Relaxed structures: amorphous Ti53Zr47

A learned potential made each cell by melting and quenching, and DFT then relaxed it at 0 K.

A cell of the glass, with its volume free (Ti53Zr47), relaxed in r2SCAN:
100
Lattice="12.6297 0 0 0 12.6297 0 0 0 12.6297" pbc="T T T"
Ti 6.385 5.65 0.04
Ti 2.771 11.803 0.097
Ti 0.737 9.852 0.342
Ti 5.567 11.089 0.37
Ti 3.722 6.252 0.47
Ti 11.87 3.08 0.888
Zr 8.684 7.354 0.943
Ti 1.752 1.645 1.049
Ti 5.785 8.328 1.068
Zr 8.757 4.141 1.267
Ti 4.499 1.015 1.355
Zr 9.796 0.976 1.433
Ti 7.004 0.646 2
Zr 11.033 8.969 1.959
Zr 1.605 4.633 2.05
Zr 3.361 9.726 2.11
Zr 8.338 10.657 2.143
Zr 12.275 11.756 2.054
Zr 1.56 7.54 2.208
Zr 5.24 3.809 2.259
Zr 11.298 6.049 2.636
Ti 6.856 6.27 2.76
Ti 2.359 12.356 2.913
Ti 0.095 1.627 3.022
Ti 5.327 11.561 3.061
Ti 2.863 2.34 3.339
Zr 4.323 6.66 3.385
Ti 10.526 3.469 3.599
Ti 7.765 2.713 3.668
Ti 8.814 8.149 3.804
Ti 6.099 9.124 3.763
Zr 0.744 9.682 4.056
Ti 8.823 5.289 4.282
Ti 10.641 10.713 4.34
Zr 10.183 0.879 4.445
Zr 5.205 1.478 4.59
Ti 0.552 3.699 4.693
Ti 3.031 4.556 4.842
Ti 0.914 6.368 4.789
Zr 7.562 12.243 4.784
Zr 11.106 7.993 5.246
Zr 3.373 8.793 5.196
Ti 3.503 11.783 5.215
Zr 0.533 12.518 5.247
Zr 6.077 4.418 5.298
Zr 6.349 7.466 5.835
Ti 9.153 3.12 5.97
Zr 2.595 2.013 6.197
Zr 8.695 9.754 6.236
Zr 11.17 5.159 6.323
Ti 11.864 2.241 6.634
Zr 5.644 10.536 6.555
Ti 6.942 1.712 6.877
Zr 3.895 5.876 7.089
Zr 8.8 6.688 7.069
Zr 12.385 10.093 7.097
Zr 10.383 12.422 7.182
Zr 1.432 7.484 7.314
Ti 2.507 10.569 7.404
Zr 1.142 4.434 7.487
Ti 4.888 3.267 7.782
Ti 7.525 4.136 7.904
Zr 4.457 0.279 8.074
Zr 0.985 0.285 8.185
Ti 11.259 7.475 8.398
Zr 7.719 11.962 8.455
Ti 9.28 2.133 8.598
Zr 4.178 8.553 8.606
Ti 7.134 8.75 8.681
Ti 6.207 6.201 8.809
Ti 10.223 4.711 9.088
Zr 9.891 9.913 9.219
Zr 2.803 2.784 9.415
Ti 6.661 1.914 9.602
Ti 1.056 8.579 9.614
Zr 12.074 2.478 9.674
Ti 0.16 5.938 9.874
Ti 2.811 11.424 10.029
Ti 10.327 0.099 10.107
Zr 3.09 6.038 10.087
Zr 5.529 10.759 10.163
Zr 8.781 7.068 10.276
Zr 0.023 11.103 10.364
Ti 5.303 4.173 10.528
Ti 7.954 4.336 10.716
Ti 5.788 7.766 10.969
Ti 4.736 0.794 11.225
Ti 1.918 1.189 11.16
Ti 9.847 2.502 11.452
Ti 1.131 3.943 11.527
Zr 11.4 8.236 11.484
Zr 7.82 0.099 11.69
Zr 7.999 9.708 11.669
Zr 3.099 8.834 11.768
Zr 10.866 5.315 12.053
Ti 12.088 0.676 12.215
Ti 1.05 6.518 12.324
Ti 10.579 10.961 12.369
Ti 6.579 2.63 12.508
Ti 3.647 3.384 12.53

A cell of the glass, with its volume free (Ti53Zr47), relaxed in r2SCAN:
100
Lattice="12.6324 0 0 0 12.6324 0 0 0 12.6324" pbc="T T T"
Zr 1 3.516 0.048
Zr 5.437 6.106 0.146
Zr 7.496 3.857 0.166
Zr 7.486 12.134 0.333
Zr 1.103 7.081 0.628
Zr 12.192 9.829 0.757
Ti 5.622 1.664 1.006
Zr 2.859 1.078 1.08
Zr 9.039 9.427 1.269
Zr 3.53 4.285 1.448
Ti 10.709 7.122 1.56
Zr 4.677 11.095 1.64
Ti 10.382 12.279 1.552
Ti 3.907 8.035 1.652
Zr 11.352 2.367 1.836
Ti 7.803 6.729 1.867
Zr 8.464 1.82 2.155
Ti 1.959 9.956 2.252
Zr 0.458 12.483 2.532
Zr 12.477 5.037 2.558
Ti 9.494 4.73 2.852
Zr 6.389 3.774 3.022
Zr 6.529 9.118 3.02
Ti 8.171 11.686 3.115
Ti 1.295 2.824 3.163
Ti 2.475 6.115 3.41
Ti 5.207 6.337 3.427
Ti 11.052 10.311 3.432
Ti 5.962 0.672 3.488
Zr 0.19 7.942 3.518
Ti 9.279 7.945 3.8
Zr 3.73 3.264 4.107
Zr 3.582 8.869 4.195
Zr 3.24 12.508 4.197
Zr 10.501 0.46 4.317
Ti 11.476 3.241 4.819
Ti 7.693 5.947 4.798
Zr 0.993 10.763 5.038
Zr 8.506 3.07 5.089
Ti 8.782 10.316 5.178
Ti 0.829 1.18 5.307
Zr 10.855 6.057 5.257
Ti 6.036 11.179 5.351
Zr 1.092 4.867 5.603
Ti 7.892 0.306 5.776
Zr 6.18 8.256 5.847
Ti 5.751 4.407 5.877
Ti 3.763 6.345 5.942
Ti 11.373 9.105 6.011
Zr 5.142 1.439 6.064
Ti 1.386 7.818 6.238
Zr 3.721 10.115 6.729
Ti 2.633 2.79 6.868
Zr 11.164 11.844 6.913
Zr 8.962 7.995 6.964
Ti 2.631 0.039 7.307
Zr 9.97 1.822 7.307
Zr 8.731 5.018 7.472
Ti 8.274 10.872 7.699
Zr 11.726 4.195 7.791
Ti 0.344 1.555 7.883
Ti 11.834 7.198 7.909
Zr 0.881 10.274 7.948
Ti 6.205 6.513 7.977
Zr 6.96 2.718 8.116
Ti 3.449 7.755 8.338
Zr 4.18 4.696 8.439
Zr 5.796 12.223 8.357
Ti 1.49 5.695 8.476
Ti 5.876 9.296 8.579
Ti 4.227 1.813 8.953
Zr 10.604 9.721 9.017
Ti 8.635 0.33 9.506
Ti 11.306 0.441 9.656
Ti 10.041 5.942 9.693
Ti 8.048 7.992 9.672
Zr 3.416 10.472 9.679
Ti 1.961 3.391 9.793
Ti 9.137 3.197 10
Ti 6.771 4.752 10.171
Zr 0.998 8.187 10.226
Zr 1.934 0.622 10.348
Ti 5.258 7.261 10.318
Ti 7.309 10.699 10.321
Ti 11.875 2.935 10.52
Ti 0.216 10.946 10.575
Ti 12.612 5.624 10.868
Ti 6.911 1.753 10.959
Ti 2.762 5.824 11.088
Zr 4.391 3.174 11.463
Zr 10.571 7.999 11.494
Zr 9.963 11.17 11.46
Zr 4.86 12.316 11.464
Ti 9.845 1.503 11.934
Ti 8.178 6.473 11.857
Ti 3.37 8.704 11.922
Ti 12.544 0.501 12.3
Zr 6.399 9.008 12.409
Ti 2.154 11.183 12.429
Zr 10.49 4.668 12.545

A cell of the glass, with its volume free (Ti53Zr47), relaxed in r2SCAN:
100
Lattice="12.6227 0 0 0 12.6227 0 0 0 12.6227" pbc="T T T"
Zr 0.122 1.963 0.243
Ti 7.094 9.29 0.622
Zr 6.192 6.648 0.667
Zr 5.69 3.505 0.768
Ti 12.481 7.199 0.834
Ti 11.49 11.604 0.832
Zr 2.693 7.558 1.112
Zr 4.137 1.003 1.2
Zr 9.684 2.864 1.224
Ti 3.589 10.73 1.188
Ti 9.904 9.375 1.709
Ti 2.674 4.319 1.754
Zr 1.456 12.249 1.825
Ti 9.11 12.274 1.792
Zr 6.198 11.613 2.088
Zr 10.076 5.898 2.316
Zr 12.466 4.045 2.405
Zr 0.207 9.439 2.523
Zr 7.351 4.695 2.829
Zr 5.244 8.791 2.801
Zr 7.336 1.563 3.002
Ti 8.072 7.62 2.988
Zr 11.456 1.022 3.057
Zr 4.417 5.936 3.126
Zr 1.151 6.694 3.656
Ti 10.823 10.833 3.748
Zr 1.702 1.856 3.827
Zr 4.673 2.647 3.802
Ti 2.671 9.635 3.796
Ti 3.827 12.188 3.797
Zr 7.902 10.335 3.966
Ti 10.868 7.94 4.153
Zr 9.62 3.243 4.391
Ti 2.539 4.321 4.683
Ti 0.988 11.888 4.787
Zr 9.157 0.218 5.131
Ti 6.539 7.843 5.348
Zr 12.104 4.691 5.379
Ti 5.851 5.184 5.383
Ti 5.297 10.227 5.375
Ti 6.103 0.27 5.612
Ti 7.017 2.734 5.607
Zr 8.872 5.915 5.561
Ti 3.714 7.787 5.567
Zr 0.593 8.888 5.711
Zr 11.983 1.604 6.022
Ti 3.315 0.908 6.107
Zr 9.324 8.941 6.285
Ti 1.79 5.849 6.544
Zr 11.331 11.154 6.622
Ti 4.397 3.417 6.703
Zr 2.897 10.553 6.707
Ti 1.676 2.91 7.216
Ti 9.995 3.61 7.267
Zr 11.399 7.024 7.29
Zr 7.457 10.849 7.35
Ti 8.396 1.199 7.559
Ti 7.283 4.311 7.681
Ti 4.627 5.965 7.698
Zr 7.282 7.235 7.899
Ti 4.959 8.918 8.072
Zr 1.101 12.401 8.104
Ti 6.024 1.907 8.26
Zr 2.009 7.49 8.351
Zr 12.448 4.666 8.726
Zr 4.938 11.812 8.676
Ti 3.325 1.531 8.831
Zr 11.104 1.662 8.914
Zr 12.562 9.523 9.048
Zr 9.905 11.651 9.152
Zr 2.798 4.511 9.433
Zr 9.539 8.7 9.414
Zr 9.347 5.505 9.475
Ti 7.455 0.016 10.038
Ti 8.3 2.63 10.049
Zr 2.925 9.991 10.005
Ti 0.993 2.181 10.08
Ti 4.216 7.062 10.123
Zr 5.778 4.242 10.176
Ti 6.619 9.706 10.179
Ti 11.654 6.97 10.328
Ti 6.945 6.894 10.609
Ti 12.287 12.001 10.817
Ti 5.076 1.516 10.991
Ti 10.812 3.429 11.007
Ti 1.542 7.529 11.096
Zr 2.489 12.58 11.424
Ti 10.069 0.845 11.712
Ti 11.306 9.316 11.742
Ti 5.594 11.553 11.803
Ti 1.156 4.837 11.891
Zr 8.843 10.887 11.893
Ti 2.864 2.818 12.051
Ti 4.666 8.892 12.079
Ti 8.317 4.706 12.162
Ti 3.92 5.362 12.158
Zr 9.196 7.466 12.283
Ti 1.163 9.985 12.369
Ti 7.446 1.312 12.531
Ti 11.167 5.247 12.519

A cell of the glass, with its volume free (Ti53Zr47), relaxed in r2SCAN:
100
Lattice="12.6402 0 0 0 12.6402 0 0 0 12.6402" pbc="T T T"
Ti 5.603 12.465 0.025
Ti 10.961 10.837 0.314
Ti 1.079 10.947 0.627
Ti 8.385 2.783 0.711
Zr 4.991 9.282 0.666
Ti 12.497 8.627 1.039
Zr 8.569 9.204 0.951
Ti 5.668 4.634 1.177
Zr 8.476 12.229 1.277
Zr 1.229 1.938 1.424
Zr 3.419 12.18 1.731
Ti 4.035 2.531 1.837
Zr 7.196 6.883 1.896
Zr 11.239 0.704 2.003
Zr 3.592 6.563 1.971
Zr 10.702 3.983 2.129
Ti 6.43 1.577 2.224
Zr 0.554 5.947 2.205
Zr 10.498 7.255 2.374
Zr 2.358 9.289 2.624
Zr 6.036 11.21 2.726
Ti 7.766 4.184 3.067
Zr 10.849 10.259 3.138
Ti 2.36 4.158 3.192
Ti 8.927 1.806 3.375
Zr 0.8 11.754 3.421
Zr 4.761 8.75 3.953
Zr 12.472 2.418 4.122
Zr 7.838 9.047 4.063
Zr 2.766 1.491 4.228
Ti 0.156 8.069 4.302
Zr 5.949 6.164 4.422
Ti 8.183 12.145 4.433
Ti 5.542 0.695 4.722
Zr 4.793 3.61 4.722
Zr 9.079 6.299 4.786
Ti 3.45 11.439 4.794
Ti 11.15 12.479 4.998
Ti 10.03 3.575 5.069
Zr 12.317 5.344 5.129
Zr 2.786 6.505 5.112
Ti 10.452 8.802 5.605
Ti 6.154 10.716 5.657
Zr 7.435 2.824 5.762
Ti 12.634 10.392 5.81
Ti 2.172 3.761 5.983
Ti 2.515 9.221 6.06
Zr 1.282 0.202 6.48
Ti 9.824 1.323 6.589
Zr 9.13 11.081 6.83
Ti 8.188 8.19 6.859
Zr 5.283 8.188 6.951
Zr 12.302 2.902 7.06
Ti 0.357 8.203 7.137
Ti 6.62 0.275 7.183
Zr 7.391 5.548 7.241
Zr 4.012 1.866 7.349
Zr 10.628 6.547 7.437
Zr 4.351 5.093 7.568
Ti 1.4 5.732 7.672
Zr 3.972 11.213 7.771
Ti 9.606 3.803 7.891
Ti 11.608 12.109 8.114
Ti 10.773 9.271 8.483
Ti 1.288 10.385 8.502
Zr 6.797 2.96 8.819
Ti 2.962 8.109 8.762
Zr 6.748 10.705 8.777
Ti 8.748 0.61 8.892
Ti 1.91 0.344 9.134
Zr 1.531 3.222 9.397
Ti 5.835 6.732 9.391
Ti 11.226 1.962 9.495
Ti 11.757 4.81 9.47
Ti 8.128 8.599 9.56
Ti 0.185 7.594 9.668
Zr 5.218 0.506 9.847
Ti 9.127 6.08 9.777
Ti 4.263 3.795 10.182
Ti 2.351 5.886 10.226
Zr 9.904 11.126 10.387
Ti 5.077 9.041 10.497
Ti 9.381 3.361 10.812
Ti 12.612 9.924 10.977
Zr 3.107 11.05 10.985
Ti 7.049 4.771 11.157
Ti 10.365 8.268 11.238
Zr 0.181 0.163 11.329
Ti 7.686 0.986 11.268
Zr 2.922 1.462 11.641
Ti 7.287 10.689 11.576
Ti 7.127 7.49 11.71
Ti 4.68 6.333 11.755
Ti 10.221 0.977 11.998
Zr 12.098 3.175 11.998
Zr 12.369 6.138 12.017
Zr 2.294 8.225 11.998
Ti 5.654 2.597 12.145
Zr 2.612 4.376 12.629
Zr 9.369 5.64 12.638

A cell of the glass, with its volume free (Ti53Zr47), relaxed in r2SCAN:
100
Lattice="12.6243 0 0 0 12.6243 0 0 0 12.6243" pbc="T T T"
Zr 9.49 8.907 0.054
Ti 1.638 11.392 0.065
Zr 3.442 1.172 0.646
Ti 11.645 6.976 0.583
Zr 7.929 6.358 0.743
Ti 1.74 6.316 0.81
Zr 4.624 7.013 0.848
Zr 0.532 1.311 0.95
Ti 3.799 9.853 0.858
Zr 8.239 3.382 1.018
Ti 3.544 4.282 1.287
Ti 12.347 9.561 1.385
Ti 8.404 11.014 1.646
Zr 5.574 11.94 1.56
Zr 11.066 12.119 1.917
Ti 8.19 0.859 2.147
Ti 10.899 2.614 2.132
Ti 0.231 4.521 2.053
Ti 5.508 2.306 2.152
Zr 6.647 8.955 2.274
Ti 10.258 5.458 2.387
Ti 6.041 4.951 2.548
Ti 2.105 8.608 2.553
Zr 2.037 11.836 2.799
Zr 9.867 8.647 2.974
Ti 2.141 2.825 3.074
Ti 2.471 5.781 3.43
Zr 12.404 7.099 3.592
Ti 7.824 6.74 3.804
Ti 8.503 3.994 3.915
Zr 0.012 1.168 3.99
Zr 4.901 7.243 4.009
Zr 4.25 10.289 4.018
Ti 6.817 11.819 4.065
Zr -0.001 10.087 4.188
Ti 4.305 3.789 4.31
Ti 9.447 11.327 4.252
Ti 9.784 1.471 4.427
Zr 3.994 0.888 4.536
Zr 11.578 4.011 4.657
Zr 6.804 1.949 4.795
Ti 7.658 9.315 4.965
Ti 1.658 4.345 5.571
Zr 9.831 6.08 5.64
Zr 2.431 8.14 5.563
Ti 2.128 11.477 5.846
Zr 6.67 4.885 5.999
Zr 10.309 9.04 6.03
Ti 3.92 5.698 6.123
Zr 11.381 12.039 6.204
Zr 1.576 1.694 6.338
Ti 5.316 8.98 6.302
Ti 8.986 2.96 6.491
Ti 0.215 6.692 6.454
Ti 8.471 0.224 6.593
Zr 5.538 11.934 6.692
Ti 4.088 3.11 7.005
Zr 0.399 9.645 7.284
Ti 11.449 1.941 7.431
Zr 7.596 7.436 7.4
Ti 11.984 4.531 7.531
Ti 8.189 10.357 7.483
Zr 6.477 2.088 8.098
Zr 3.402 10.338 8.183
Ti 3.439 0.704 8.305
Zr 2.165 5.156 8.343
Zr 4.493 7.255 8.268
Zr 10.897 7.234 8.441
Ti 0.573 12.583 8.397
Zr 8.745 4.862 8.573
Ti 5.632 4.69 8.872
Ti 6.125 9.426 9.025
Zr 10.733 10.952 8.96
Ti 1.22 2.582 9.067
Ti 1.401 7.957 9.136
Ti 6.908 12.142 9.199
Zr 9.374 1.126 9.372
Ti 11.064 3.54 9.819
Ti 8.721 8.828 9.837
Ti 1.296 10.513 10.165
Zr 4.196 2.62 10.434
Zr 0.102 5.877 10.627
Zr 6.7 6.721 10.581
Ti 2.045 0.67 10.781
Ti 12.042 1.226 10.795
Zr 7.888 3.692 10.772
Ti 11.646 8.631 10.782
Zr 3.785 8.654 10.779
Zr 4.443 11.771 10.885
Zr 3.394 5.612 11.019
Ti 9.858 6.258 11.088
Zr 8.669 11.46 11.339
Ti 11.668 11.266 11.728
Zr 1.35 3.485 11.883
Zr 6.708 1.159 11.962
Zr 6.412 9.626 12.048
Ti 1.421 8.532 12.108
Ti 9.781 1.362 12.411
Ti 5.743 4.335 12.443
Ti 10.996 4.059 12.488

A cell of the glass, with its volume free (Ti53Zr47), relaxed in r2SCAN:
100
Lattice="12.6288 0 0 0 12.6288 0 0 0 12.6288" pbc="T T T"
Zr 1.989 5.024 0.313
Ti 12.482 3.153 0.355
Zr 5.069 5.625 0.488
Zr 4.484 2.532 0.601
Ti 6.437 0.32 0.775
Ti 1.54 0.952 0.943
Zr 7.328 9.027 0.868
Zr 2.895 7.908 1.123
Ti 4.822 10.454 1.067
Zr 12.489 7.559 1.375
Ti 2.24 10.872 1.481
Zr 9.162 1.949 1.644
Zr 11.594 12.268 1.606
Zr 10.512 4.946 1.731
Zr 10.04 8.882 2.046
Zr 7.511 6.116 2.187
Ti 4.029 0.248 2.37
Zr 8.512 11.523 2.399
Ti 2.269 2.918 2.504
Zr 5.902 3.614 2.893
Zr 11.864 2.33 3.101
Zr 5.084 8.057 3.114
Zr 0.517 5.188 3.197
Zr 3.476 5.483 3.201
Ti 0.047 10.083 3.169
Ti 6.771 1.002 3.48
Ti 5.958 11.059 3.487
Ti 7.644 8.687 3.845
Zr 1.285 0.203 3.855
Ti 8.633 4.045 3.952
Ti 9.551 6.566 4.128
Zr 1.893 7.957 4.125
Ti 10.95 12.142 4.247
Zr 3.219 10.565 4.259
Ti 4.016 1.984 4.465
Ti 11.903 7.689 4.493
Zr 6.571 6.005 5.043
Ti 1.259 3.118 5.116
Zr 9.341 1.66 5.169
Ti 11.235 4.23 5.182
Zr 9.916 9.583 5.293
Ti 7.877 11.788 5.304
Zr 6.553 2.743 5.764
Ti 3.738 4.329 5.868
Zr 5.757 9.511 5.903
Ti 0.042 10.969 5.879
Zr 5.088 12.421 5.931
Ti 12.027 1.414 6.188
Zr 3.92 7.301 6.269
Zr 1.115 5.819 6.367
Ti 2.377 0.716 6.472
Ti 10.728 6.466 6.782
Ti 0.712 8.593 6.801
Zr 8.788 4.248 6.993
Ti 10.188 11.946 7.051
Zr 7.929 7.558 7.207
Zr 2.836 10.492 7.312
Ti 8.074 10.407 7.643
Ti 7.519 0.773 7.73
Ti 5.968 5.13 7.823
Zr 4.771 2.291 7.901
Zr 1.769 2.843 8.08
Zr 11.687 4.162 8.128
Zr 10.636 9.107 8.092
Ti 3.305 5.391 8.347
Zr 0.285 12.601 8.424
Ti 5.397 7.995 8.801
Zr 5.493 11.06 8.805
Zr 10.036 1.737 8.908
Ti 0.041 6.969 8.918
Ti 2.642 8.071 8.857
Ti 3.109 0.255 9.171
Ti 0.659 9.777 9.406
Ti 7.387 3.138 9.495
Zr 9.532 5.868 9.456
Ti 8.067 11.932 9.906
Zr 10.723 11.35 10.049
Ti 1.331 4.877 10.164
Zr 8.048 8.947 10.246
Ti 12.531 2.534 10.358
Ti 4.806 3.821 10.368
Ti 5.766 1.022 10.457
Zr 6.655 6.059 10.481
Ti 3.683 6.391 10.833
Zr 3.097 10.228 10.902
Ti 2.541 2.418 11.138
Ti 1.063 0.025 11.155
Zr 10.974 8.404 11.344
Ti 1.191 7.731 11.357
Ti 10.011 3.501 11.462
Ti 6.273 10.936 11.532
Ti 8.397 1.215 11.611
Ti 11.789 5.628 11.585
Ti 5.241 8.381 11.64
Ti 11.074 0.968 11.94
Ti 3.847 12.611 12.236
Zr 8.998 6.535 12.318
Zr 0.011 10.319 12.39
Ti 9.32 11.036 12.386
Zr 7.321 3.687 12.603
